Relaxed point defects in IrCo2PtPd6 (P4/nmm)

Each is one defect in a periodic cell, named by the atoms that it adds and removes. Nearby atoms may have rearranged, and its site needn't be the most stable one. Unless it was free, the lattice is the bulk crystal's, which may come from another functional.

One interstitial H atom (Co40HIr20Pd120Pt20, net moment 1 μB), relaxed in r2SCAN with the lattice free:
201
Lattice="-2.7236 5.4471 0 5.4471 2.7236 0 0 0 -76.6167" pbc="T T T"
Ir 0.683 0.681 -75.647
Ir 0.684 3.405 -75.648
Ir 3.407 3.405 -75.648
Ir 0.684 6.128 -75.648
Ir 3.407 6.128 -75.648
Co -0.679 2.044 -73.94
Co 2.046 2.044 -73.94
Co -0.678 4.766 -73.94
Co 2.045 4.767 -73.939
Co 2.045 7.49 -73.94
Pt 0.683 0.681 -72.106
Pt 0.684 3.405 -72.105
Pt 3.407 3.405 -72.105
Pt 0.683 6.128 -72.105
Pt 3.407 6.129 -72.105
Co -0.678 2.043 -70.285
Co 2.045 2.043 -70.285
Co -0.679 4.767 -70.285
Co 2.045 4.767 -70.285
Co 2.045 7.491 -70.285
Pd 0.683 0.681 -68.517
Pd 0.683 3.405 -68.517
Pd 3.407 3.405 -68.517
Pd 0.683 6.129 -68.517
Pd 3.407 6.129 -68.517
Pd -0.678 2.043 -66.479
Pd 2.045 2.043 -66.479
Pd -0.678 4.767 -66.479
Pd 2.045 4.767 -66.479
Pd 2.045 7.49 -66.479
Pd 0.683 0.681 -64.467
Pd 0.683 3.405 -64.467
Pd 3.407 3.405 -64.467
Pd 0.683 6.129 -64.467
Pd 3.407 6.129 -64.467
Pd -0.678 2.043 -62.472
Pd 2.045 2.043 -62.472
Pd -0.678 4.767 -62.472
Pd 2.045 4.767 -62.472
Pd 2.045 7.49 -62.472
Pd 0.683 0.681 -60.477
Pd 0.683 3.405 -60.477
Pd 3.407 3.405 -60.477
Pd 0.683 6.129 -60.477
Pd 3.407 6.129 -60.477
Pd -0.678 2.043 -58.477
Pd 2.045 2.043 -58.477
Pd -0.678 4.767 -58.477
Pd 2.045 4.767 -58.477
Pd 2.045 7.49 -58.477
Pd 0.683 0.681 -56.473
Pd 0.683 3.405 -56.473
Pd 3.407 3.405 -56.473
Pd 0.683 6.129 -56.473
Pd 3.407 6.129 -56.473
Pd -0.678 2.043 -54.473
Pd 2.045 2.043 -54.473
Pd -0.678 4.767 -54.473
Pd 2.045 4.767 -54.473
Pd 2.045 7.49 -54.473
Pd 0.683 0.681 -52.478
Pd 0.683 3.405 -52.478
Pd 3.407 3.405 -52.478
Pd 0.683 6.129 -52.478
Pd 3.407 6.129 -52.478
Pd -0.678 2.043 -50.483
Pd 2.045 2.043 -50.483
Pd -0.678 4.767 -50.483
Pd 2.045 4.767 -50.483
Pd 2.045 7.49 -50.483
Pd 0.683 0.681 -48.471
Pd 0.683 3.405 -48.471
Pd 3.407 3.405 -48.471
Pd 0.684 6.129 -48.471
Pd 3.407 6.128 -48.471
Pd -0.678 2.043 -46.434
Pd 2.045 2.043 -46.434
Pd -0.678 4.767 -46.434
Pd 2.045 4.767 -46.433
Pd 2.045 7.49 -46.434
Co 0.683 0.681 -44.665
Co 0.683 3.404 -44.666
Co 3.408 3.404 -44.666
Co 0.683 6.129 -44.666
Co 3.408 6.129 -44.666
Pt -0.678 2.044 -42.844
Pt 2.046 2.043 -42.844
Pt -0.678 4.766 -42.844
Pt 2.045 4.767 -42.846
Pt 2.045 7.49 -42.844
Co 0.683 0.681 -41.009
Co 0.684 3.406 -41.011
Co 3.406 3.406 -41.011
Co 0.685 6.128 -41.011
Co 3.406 6.127 -41.011
Ir -0.679 2.044 -39.303
Ir 2.046 2.044 -39.303
Ir -0.678 4.766 -39.303
Ir 2.045 4.767 -39.301
Ir 2.045 7.49 -39.303
Ir 0.683 0.681 -37.372
Ir 0.683 3.405 -37.37
Ir 3.407 3.404 -37.37
Ir 0.683 6.129 -37.37
Ir 3.408 6.129 -37.37
Co -0.676 2.042 -35.662
Co 2.044 2.041 -35.662
Co -0.68 4.768 -35.662
Co 2.045 4.767 -35.664
Co 2.046 7.492 -35.662
Pt 0.683 0.681 -33.824
Pt 0.683 3.405 -33.829
Pt 3.407 3.405 -33.829
Pt 0.683 6.129 -33.829
Pt 3.407 6.129 -33.829
Co -0.681 2.047 -32.007
Co 2.049 2.046 -32.007
Co -0.676 4.763 -32.007
Co 2.045 4.767 -32.007
Co 2.041 7.488 -32.007
Pd 0.683 0.681 -30.256
Pd 0.683 3.412 -30.238
Pd 3.4 3.405 -30.238
Pd 0.69 6.129 -30.238
Pd 3.407 6.122 -30.238
Pd -0.695 2.053 -28.185
Pd 2.055 2.06 -28.185
Pd -0.662 4.757 -28.185
Pd 2.045 4.767 -28.179
Pd 2.035 7.474 -28.185
H 0.683 0.681 -27.967
Pd 0.683 0.681 -26.116
Pd 0.68 3.417 -26.136
Pd 3.395 3.402 -26.136
Pd 0.695 6.132 -26.136
Pd 3.41 6.117 -26.136
Pd -0.68 2.046 -24.131
Pd 2.048 2.045 -24.131
Pd -0.677 4.764 -24.131
Pd 2.045 4.767 -24.13
Pd 2.043 7.489 -24.131
Pd 0.683 0.681 -22.141
Pd 0.685 3.403 -22.136
Pd 3.409 3.406 -22.136
Pd 0.681 6.127 -22.136
Pd 3.405 6.131 -22.136
Pd -0.678 2.043 -20.139
Pd 2.045 2.043 -20.139
Pd -0.679 4.767 -20.139
Pd 2.045 4.767 -20.139
Pd 2.045 7.491 -20.139
Pd 0.683 0.681 -18.134
Pd 0.683 3.405 -18.136
Pd 3.407 3.405 -18.136
Pd 0.683 6.128 -18.136
Pd 3.407 6.129 -18.136
Pd -0.679 2.043 -16.134
Pd 2.045 2.044 -16.134
Pd -0.678 4.767 -16.134
Pd 2.045 4.767 -16.135
Pd 2.045 7.49 -16.134
Pd 0.683 0.681 -14.139
Pd 0.683 3.405 -14.139
Pd 3.407 3.405 -14.139
Pd 0.683 6.129 -14.139
Pd 3.407 6.128 -14.139
Pd -0.678 2.043 -12.145
Pd 2.045 2.043 -12.145
Pd -0.678 4.767 -12.145
Pd 2.045 4.767 -12.145
Pd 2.045 7.49 -12.145
Pd 0.683 0.681 -10.133
Pd 0.683 3.405 -10.133
Pd 3.407 3.405 -10.133
Pd 0.683 6.129 -10.133
Pd 3.407 6.129 -10.133
Pd -0.678 2.043 -8.095
Pd 2.045 2.043 -8.095
Pd -0.678 4.767 -8.095
Pd 2.045 4.767 -8.095
Pd 2.045 7.49 -8.095
Co 0.683 0.681 -6.327
Co 0.683 3.405 -6.327
Co 3.407 3.405 -6.327
Co 0.683 6.129 -6.327
Co 3.407 6.129 -6.327
Pt -0.678 2.043 -4.506
Pt 2.045 2.043 -4.506
Pt -0.678 4.767 -4.506
Pt 2.045 4.767 -4.506
Pt 2.045 7.49 -4.506
Co 0.683 0.681 -2.672
Co 0.683 3.405 -2.672
Co 3.407 3.405 -2.672
Co 0.683 6.129 -2.672
Co 3.407 6.129 -2.672
Ir -0.678 2.043 -0.963
Ir 2.045 2.043 -0.963
Ir -0.678 4.767 -0.963
Ir 2.045 4.767 -0.964
Ir 2.045 7.49 -0.963
